Relaxed structures: Lu4Co2Sn5

In Lu4Co2Sn5, a fraction x of the Lu atoms was replaced by La. Every composition used one cell of 11 atoms with 4 of these sites, and the atoms and the lattice relaxed.

Lu4Co2Sn5 (C2/m), relaxed in HSE06:
{"group": "C2/m", "cell": {"a": 13.595, "b": 4.336, "c": 10.418, "beta": 127.41}, "sites": [["Co", "4i", 0.2294, 0, 0.1461], ["Lu", "4i", 0.0708, 0, 0.7195], ["Lu", "4i", 0.1741, 0.5, 0.2868], ["Sn", "2a", 0, 0, 0], ["Sn", "4i", 0.1254, 0.5, 0.5435], ["Sn", "4i", 0.1473, 0.5, 0.9702]]}

Lu4Co2Sn5 (C2/m), relaxed in HSEsol:
{"group": "C2/m", "cell": {"a": 13.445, "b": 4.29, "c": 10.31, "beta": 127.38}, "sites": [["Co", "4i", 0.2295, 0, 0.1461], ["Lu", "4i", 0.07, 0, 0.7194], ["Lu", "4i", 0.1739, 0.5, 0.2869], ["Sn", "2a", 0, 0, 0], ["Sn", "4i", 0.1255, 0.5, 0.5438], ["Sn", "4i", 0.1477, 0.5, 0.9707]]}

LaLu3Co2Sn5 (Cm), relaxed in PBEsol:
{"group": "Cm", "cell": {"a": 13.334, "b": 4.37, "c": 10.443, "beta": 125.92}, "sites": [["Co", "2a", 0.2311, 0, 0.1479], ["Co", "2a", 0.2743, 0.5, 0.8436], ["La", "2a", 0.0553, 0, 0.718], ["Lu", "2a", 0.1714, 0.5, 0.2838], ["Lu", "2a", 0.3256, 0, 0.7151], ["Lu", "2a", 0.4345, 0.5, 0.2822], ["Sn", "2a", 0.0043, 0, 0.0144], ["Sn", "2a", 0.1254, 0.5, 0.5389], ["Sn", "2a", 0.1575, 0.5, 0.9811], ["Sn", "2a", 0.3527, 0, 0.0283], ["Sn", "2a", 0.3679, 0, 0.4467]]}

LaLu3Co2Sn5 (Cm), relaxed in HSE06:
{"group": "Cm", "cell": {"a": 13.484, "b": 4.44, "c": 10.488, "beta": 126.19}, "sites": [["Co", "2a", 0.2238, 0, 0.1511], ["Co", "2a", 0.2699, 0.5, 0.8571], ["La", "2a", 0.4438, 0.5, 0.2802], ["Lu", "2a", 0.0672, 0, 0.7199], ["Lu", "2a", 0.1776, 0.5, 0.2869], ["Lu", "2a", 0.3266, 0, 0.715], ["Sn", "2a", 0.1315, 0.5, 0.555], ["Sn", "2a", 0.1466, 0.5, 0.9724], ["Sn", "2a", 0.3425, 0, 0.0186], ["Sn", "2a", 0.3755, 0, 0.459], ["Sn", "2a", 0.495, 0.5, 0.9848]]}

LaLu3Co2Sn5 (Cm), relaxed in HSEsol:
{"group": "Cm", "cell": {"a": 13.34, "b": 4.389, "c": 10.388, "beta": 126.14}, "sites": [["Co", "2a", 0.2238, 0, 0.1513], ["Co", "2a", 0.2698, 0.5, 0.8568], ["La", "2a", 0.4446, 0.5, 0.2805], ["Lu", "2a", 0.0666, 0, 0.7199], ["Lu", "2a", 0.1771, 0.5, 0.2868], ["Lu", "2a", 0.3269, 0, 0.715], ["Sn", "2a", 0.1317, 0.5, 0.5556], ["Sn", "2a", 0.1471, 0.5, 0.9727], ["Sn", "2a", 0.3421, 0, 0.0182], ["Sn", "2a", 0.3754, 0, 0.4587], ["Sn", "2a", 0.4949, 0.5, 0.9845]]}

La2Lu2Co2Sn5 (Cm), relaxed in PBEsol:
{"group": "Cm", "cell": {"a": 13.745, "b": 4.416, "c": 10.685, "beta": 127.37}, "sites": [["Co", "2a", 0.2311, 0, 0.1432], ["Co", "2a", 0.2738, 0.5, 0.8498], ["La", "2a", 0.0591, 0, 0.7191], ["La", "2a", 0.167, 0.5, 0.2863], ["Lu", "2a", 0.3268, 0, 0.7188], ["Lu", "2a", 0.4299, 0.5, 0.2798], ["Sn", "2a", 0.0014, 0, 0.999], ["Sn", "2a", 0.1259, 0.5, 0.5495], ["Sn", "2a", 0.1584, 0.5, 0.9794], ["Sn", "2a", 0.3523, 0, 0.0279], ["Sn", "2a", 0.3742, 0, 0.4473]]}

La2Lu2Co2Sn5 (Cm), relaxed in HSE06:
{"group": "Cm", "cell": {"a": 13.914, "b": 4.496, "c": 10.755, "beta": 127.95}, "sites": [["Co", "2a", 0.2261, 0, 0.1428], ["Co", "2a", 0.2706, 0.5, 0.8627], ["La", "2a", 0.33, 0, 0.7125], ["La", "2a", 0.4387, 0.5, 0.28], ["Lu", "2a", 0.0721, 0, 0.7229], ["Lu", "2a", 0.1755, 0.5, 0.2816], ["Sn", "2a", 0.1249, 0.5, 0.5554], ["Sn", "2a", 0.1467, 0.5, 0.9717], ["Sn", "2a", 0.3439, 0, 0.0212], ["Sn", "2a", 0.3728, 0, 0.448], ["Sn", "2a", 0.4988, 0.5, 0.0011]]}

La2Lu2Co2Sn5 (Cm), relaxed in HSEsol:
{"group": "Cm", "cell": {"a": 13.753, "b": 4.451, "c": 10.647, "beta": 127.89}, "sites": [["Co", "2a", 0.2258, 0, 0.1425], ["Co", "2a", 0.2705, 0.5, 0.8627], ["La", "2a", 0.3304, 0, 0.7125], ["La", "2a", 0.4399, 0.5, 0.2804], ["Lu", "2a", 0.0712, 0, 0.723], ["Lu", "2a", 0.1749, 0.5, 0.2816], ["Sn", "2a", 0.1251, 0.5, 0.5562], ["Sn", "2a", 0.1475, 0.5, 0.9725], ["Sn", "2a", 0.3435, 0, 0.0208], ["Sn", "2a", 0.3724, 0, 0.4471], ["Sn", "2a", 0.4988, 0.5, 0.0008]]}

La3LuCo2Sn5 (Cm), relaxed in PBEsol:
{"group": "Cm", "cell": {"a": 14.066, "b": 4.457, "c": 10.892, "beta": 128.64}, "sites": [["Co", "2a", 0.2293, 0, 0.1398], ["Co", "2a", 0.2706, 0.5, 0.8551], ["La", "2a", 0.0629, 0, 0.7195], ["La", "2a", 0.1676, 0.5, 0.2855], ["La", "2a", 0.3337, 0, 0.7174], ["Lu", "2a", 0.4286, 0.5, 0.2789], ["Sn", "2a", 0.0011, 0, 0.0058], ["Sn", "2a", 0.1225, 0.5, 0.5469], ["Sn", "2a", 0.1572, 0.5, 0.9801], ["Sn", "2a", 0.3515, 0, 0.0312], ["Sn", "2a", 0.3751, 0, 0.4397]]}

La3LuCo2Sn5 (Cm), relaxed in HSE06:
{"group": "Cm", "cell": {"a": 14.239, "b": 4.548, "c": 10.961, "beta": 129.17}, "sites": [["Co", "2a", 0.2293, 0, 0.1357], ["Co", "2a", 0.2724, 0.5, 0.8634], ["La", "2a", 0.0654, 0, 0.7206], ["La", "2a", 0.17, 0.5, 0.2854], ["La", "2a", 0.3297, 0, 0.7159], ["Lu", "2a", 0.4254, 0.5, 0.2766], ["Sn", "2a", 0.0016, 0, 0.0032], ["Sn", "2a", 0.1227, 0.5, 0.5494], ["Sn", "2a", 0.155, 0.5, 0.9792], ["Sn", "2a", 0.3535, 0, 0.0317], ["Sn", "2a", 0.3751, 0, 0.439]]}

La3LuCo2Sn5 (Cm), relaxed in HSEsol:
{"group": "Cm", "cell": {"a": 14.067, "b": 4.499, "c": 10.847, "beta": 129.04}, "sites": [["Co", "2a", 0.2291, 0, 0.1355], ["Co", "2a", 0.2723, 0.5, 0.8631], ["La", "2a", 0.0643, 0, 0.7204], ["La", "2a", 0.1697, 0.5, 0.2856], ["La", "2a", 0.3303, 0, 0.7158], ["Lu", "2a", 0.4265, 0.5, 0.2766], ["Sn", "2a", 0.0015, 0, 0.0038], ["Sn", "2a", 0.1229, 0.5, 0.5501], ["Sn", "2a", 0.1557, 0.5, 0.9799], ["Sn", "2a", 0.3528, 0, 0.031], ["Sn", "2a", 0.3749, 0, 0.4381]]}

La4Co2Sn5 (C2/m), relaxed in r2SCAN:
{"group": "C2/m", "cell": {"a": 14.219, "b": 4.632, "c": 11.057, "beta": 128.15}, "sites": [["Co", "4i", 0.2255, 0, 0.1379], ["La", "4i", 0.062, 0, 0.7216], ["La", "4i", 0.1685, 0.5, 0.2824], ["Sn", "2a", 0, 0, 0], ["Sn", "4i", 0.1269, 0.5, 0.5592], ["Sn", "4i", 0.1552, 0.5, 0.9781]]}

La4Co2Sn5 (C2/m), relaxed in PBEsol:
{"group": "C2/m", "cell": {"a": 14.031, "b": 4.55, "c": 10.941, "beta": 127.97}, "sites": [["Co", "4i", 0.227, 0, 0.1401], ["La", "4i", 0.0606, 0, 0.721], ["La", "4i", 0.1669, 0.5, 0.2823], ["Sn", "2a", 0, 0, 0], ["Sn", "4i", 0.127, 0.5, 0.5586], ["Sn", "4i", 0.1552, 0.5, 0.9786]]}

La4Co2Sn5 (C2/m), relaxed in HSE06:
{"group": "C2/m", "cell": {"a": 14.229, "b": 4.635, "c": 11.03, "beta": 128.58}, "sites": [["Co", "4i", 0.2268, 0, 0.135], ["La", "4i", 0.0637, 0, 0.7223], ["La", "4i", 0.1704, 0.5, 0.283], ["Sn", "2a", 0, 0, 0], ["Sn", "4i", 0.1264, 0.5, 0.559], ["Sn", "4i", 0.1533, 0.5, 0.9781]]}

La4Co2Sn5 (C2/m), relaxed in HSEsol:
{"group": "C2/m", "cell": {"a": 14.053, "b": 4.584, "c": 10.918, "beta": 128.44}, "sites": [["Co", "4i", 0.2267, 0, 0.1348], ["La", "4i", 0.0625, 0, 0.7221], ["La", "4i", 0.1697, 0.5, 0.283], ["Sn", "2a", 0, 0, 0], ["Sn", "4i", 0.1268, 0.5, 0.5602], ["Sn", "4i", 0.1541, 0.5, 0.9788]]}
